Relaxed structures: F-43m InAs(110) on P42/nmc HfO2(100)

3 cells of InAs(110) on 4 of HfO2(100), with [1-1-2] along [010]; the film is strained by −2.3% and −4.4% in the plane and +2.9% along its normal. The learned potential PET-MAD placed the film on the substrate, for up to three pairs of terminations. DFT then relaxed up to 6 Å on each side of the interface, with the rest of the substrate held and the rest of the film rigid, and the same atoms of each slab alone.

The interface (33 As, 44 Hf, 33 In and 88 O atoms), relaxed in r2SCAN+rVV10:
198
Lattice="7.1284 0 0 0 10.3046 0 0 0 57.6" pbc="T T F"
O 1.782 0.911 7.297
O 5.346 0.911 7.297
O 1.782 6.063 7.297
O 5.346 6.063 7.297
O 1.781 3.343 7.362
O 5.345 3.343 7.362
O 1.781 8.495 7.362
O 5.345 8.495 7.362
Hf -0.001 2.046 7.637
Hf 3.564 2.046 7.637
Hf -0.001 7.199 7.637
Hf 3.564 7.199 7.637
Hf 1.782 4.676 8.902
Hf 5.347 4.676 8.902
Hf 1.782 9.829 8.902
Hf 5.347 9.829 8.902
O 0.001 0.693 9.149
O 3.565 0.693 9.149
O 0.001 5.846 9.149
O 3.565 5.846 9.149
O 3.563 3.313 9.196
O 7.128 3.313 9.196
O 3.563 8.465 9.196
O 7.128 8.465 9.196
O 1.781 4.135 10.962
O 5.345 4.135 10.962
O 1.781 9.288 10.962
O 5.345 9.288 10.962
O 1.783 1.568 11.118
O 5.347 1.568 11.118
Hf 0.002 2.522 11.128
Hf 3.566 2.522 11.128
O 1.783 6.72 11.118
O 5.347 6.72 11.118
Hf 0.002 7.675 11.128
Hf 3.566 7.675 11.128
Hf 1.782 0 12.801
Hf 5.346 0 12.801
O 0 1.038 12.801
O 3.564 1.038 12.801
O 0 3.615 12.801
O 3.564 3.615 12.801
Hf 1.782 5.152 12.801
Hf 5.346 5.152 12.801
O 0 6.191 12.801
O 3.564 6.191 12.801
O 0 8.767 12.801
O 3.564 8.767 12.801
O 1.782 1.538 14.584
O 5.346 1.538 14.584
Hf 0 2.576 14.584
Hf 3.564 2.576 14.584
O 1.782 4.114 14.584
O 5.346 4.114 14.584
O 1.782 6.69 14.584
O 5.346 6.69 14.584
Hf 0 7.729 14.584
Hf 3.564 7.729 14.584
O 1.782 9.266 14.584
O 5.346 9.266 14.584
Hf 1.782 0 16.366
Hf 5.346 0 16.366
O 0 1.038 16.366
O 3.564 1.038 16.366
O 0 3.615 16.366
O 3.564 3.615 16.366
Hf 1.782 5.152 16.366
Hf 5.346 5.152 16.366
O 0 6.191 16.366
O 3.564 6.191 16.366
O 0 8.767 16.366
O 3.564 8.767 16.366
O 1.782 1.538 18.148
O 5.346 1.538 18.148
Hf 0 2.576 18.148
Hf 3.564 2.576 18.148
O 1.782 4.114 18.148
O 5.346 4.114 18.148
O 1.782 6.69 18.148
O 5.346 6.69 18.148
Hf 0 7.729 18.148
Hf 3.564 7.729 18.148
O 1.782 9.266 18.148
O 5.346 9.266 18.148
Hf 1.782 0 19.93
Hf 5.346 0 19.93
O 0 1.038 19.93
O 3.564 1.038 19.93
O 0 3.615 19.93
O 3.564 3.615 19.93
Hf 1.782 5.152 19.93
Hf 5.346 5.152 19.93
O 0 6.191 19.93
O 3.564 6.191 19.93
O 0 8.767 19.93
O 3.564 8.767 19.93
O 1.799 1.612 21.546
Hf 3.582 2.494 21.606
O 5.377 1.504 21.717
Hf 0.052 2.554 21.653
O 5.392 4.055 21.684
O 1.715 4.193 21.722
O 5.305 6.695 21.671
Hf 7.092 7.683 21.679
Hf 3.515 7.815 21.734
O 1.877 9.357 21.734
O 1.788 6.715 21.845
O 5.266 9.25 21.777
O 3.525 3.567 23.359
O 0.121 8.741 23.44
O 3.541 0.949 23.489
O 0.092 0.995 23.495
O 0.067 3.572 23.505
Hf 5.399 4.841 23.536
O 6.961 6.137 23.632
Hf 5.417 10.257 23.61
Hf 1.795 5.059 23.683
O 3.254 8.6 23.697
O 3.827 6.067 23.84
Hf 1.774 10.072 23.857
Hf 3.586 2.433 24.996
O 1.791 6.661 24.993
O 5.309 8.77 24.994
Hf 7.101 7.617 25.148
O 5.402 1.321 25.2
Hf 0.08 2.411 25.151
O 5.258 3.791 25.229
O 1.838 1.32 25.348
O 1.887 3.82 25.287
Hf 3.732 7.4 25.334
O 1.265 9.129 25.714
O 5.561 6.602 26.165
As 4.282 10.104 27.646
As 6.719 3.154 27.845
As 2.018 6.614 27.756
In 6.563 5.748 27.906
In 1.843 9.238 27.903
In 4.411 2.219 28.512
In 5.193 9.346 30.009
As 0.554 10.137 30.029
In 0.618 2.421 30.13
In 2.906 6.035 30.113
As 5.412 6.74 30.058
As 2.996 3.407 30.274
As 6.587 3.303 32.315
In 6.481 5.907 32.311
In 1.695 9.356 32.282
As 4.172 10.135 32.306
In 4.16 2.422 32.399
As 1.797 6.761 32.355
In 0.55 2.463 34.54
As 2.993 3.302 34.539
In 2.926 5.897 34.54
As 5.369 6.737 34.539
In 5.302 9.332 34.54
As 0.616 10.172 34.539
In 4.114 2.463 36.755
As 6.557 3.302 36.754
In 6.49 5.897 36.755
As 1.804 6.737 36.754
In 1.738 9.332 36.755
As 4.181 10.172 36.754
In 0.55 2.463 38.97
As 2.993 3.302 38.969
In 2.926 5.897 38.97
As 5.369 6.737 38.969
In 5.302 9.332 38.97
As 0.616 10.172 38.969
In 4.114 2.463 41.185
As 6.557 3.302 41.184
In 6.49 5.897 41.185
As 1.804 6.737 41.184
In 1.738 9.332 41.185
As 4.181 10.172 41.184
In 0.55 2.463 43.4
As 2.993 3.302 43.399
In 2.926 5.897 43.4
As 5.369 6.737 43.399
In 5.302 9.332 43.4
As 0.616 10.172 43.399
In 4.13 2.441 45.575
As 6.58 3.278 45.637
In 6.506 5.876 45.575
As 1.828 6.713 45.637
In 1.753 9.311 45.575
As 4.204 10.148 45.637
As 2.99 3.301 47.78
As 5.366 6.736 47.78
As 0.614 10.171 47.78
In 0.54 2.468 47.913
In 2.916 5.903 47.913
In 5.292 9.338 47.913
In 4.48 2.183 49.569
In 6.857 5.618 49.569
In 2.104 9.053 49.569
As 6.754 3.148 50.319
As 2.001 6.583 50.319
As 4.378 10.018 50.319

The strained slab of F-43m InAs(110) alone (33 As and 33 In atoms), relaxed in r2SCAN+rVV10:
66
Lattice="7.1284 0 0 0 10.3046 0 0 0 35.84" pbc="T T F"
As 6.756 3.154 6.561
As 2.004 6.589 6.561
As 4.38 10.024 6.561
In 4.484 2.189 7.311
In 6.86 5.624 7.31
In 2.108 9.059 7.311
In 0.543 2.465 8.952
In 2.919 5.9 8.952
In 5.295 9.335 8.953
As 2.997 3.297 9.115
As 5.374 6.731 9.115
As 0.621 10.166 9.115
As 6.597 3.27 11.241
As 1.844 6.705 11.241
As 4.221 10.139 11.242
In 4.143 2.435 11.313
In 6.519 5.87 11.313
In 1.767 9.305 11.313
In 0.558 2.458 13.489
As 3.001 3.298 13.489
In 2.934 5.893 13.489
As 5.377 6.733 13.489
In 5.31 9.328 13.489
As 0.624 10.168 13.489
In 4.122 2.458 15.704
As 6.565 3.298 15.704
In 6.498 5.893 15.704
As 1.812 6.733 15.704
In 1.746 9.328 15.704
As 4.189 10.168 15.704
In 0.558 2.458 17.919
As 3.001 3.298 17.919
In 2.934 5.893 17.919
As 5.377 6.733 17.919
In 5.31 9.328 17.919
As 0.624 10.168 17.919
In 4.122 2.458 20.134
As 6.565 3.298 20.134
In 6.498 5.893 20.134
As 1.812 6.733 20.134
In 1.746 9.328 20.134
As 4.189 10.168 20.134
In 0.558 2.458 22.349
As 3.001 3.298 22.349
In 2.934 5.893 22.349
As 5.377 6.733 22.349
In 5.31 9.328 22.349
As 0.624 10.168 22.349
In 4.138 2.437 24.525
In 6.514 5.872 24.525
In 1.761 9.307 24.525
As 6.588 3.273 24.586
As 1.836 6.708 24.586
As 4.212 10.143 24.586
As 2.998 3.297 26.729
As 5.374 6.731 26.729
As 0.622 10.166 26.729
In 0.548 2.464 26.863
In 2.924 5.899 26.863
In 5.3 9.334 26.863
In 4.488 2.179 28.518
In 6.865 5.614 28.518
In 2.112 9.049 28.518
As 6.762 3.144 29.268
As 2.009 6.579 29.268
As 4.386 10.013 29.268
